Relaxed crystal structures

CdS (P63mc), relaxed in r2SCAN:
{"group": "P6_3mc", "cell": {"a": 4.165, "c": 6.764}, "sites": [["Cd", "2b", "1/3", "2/3", 0], ["S", "2b", "1/3", "2/3", 0.377]]}
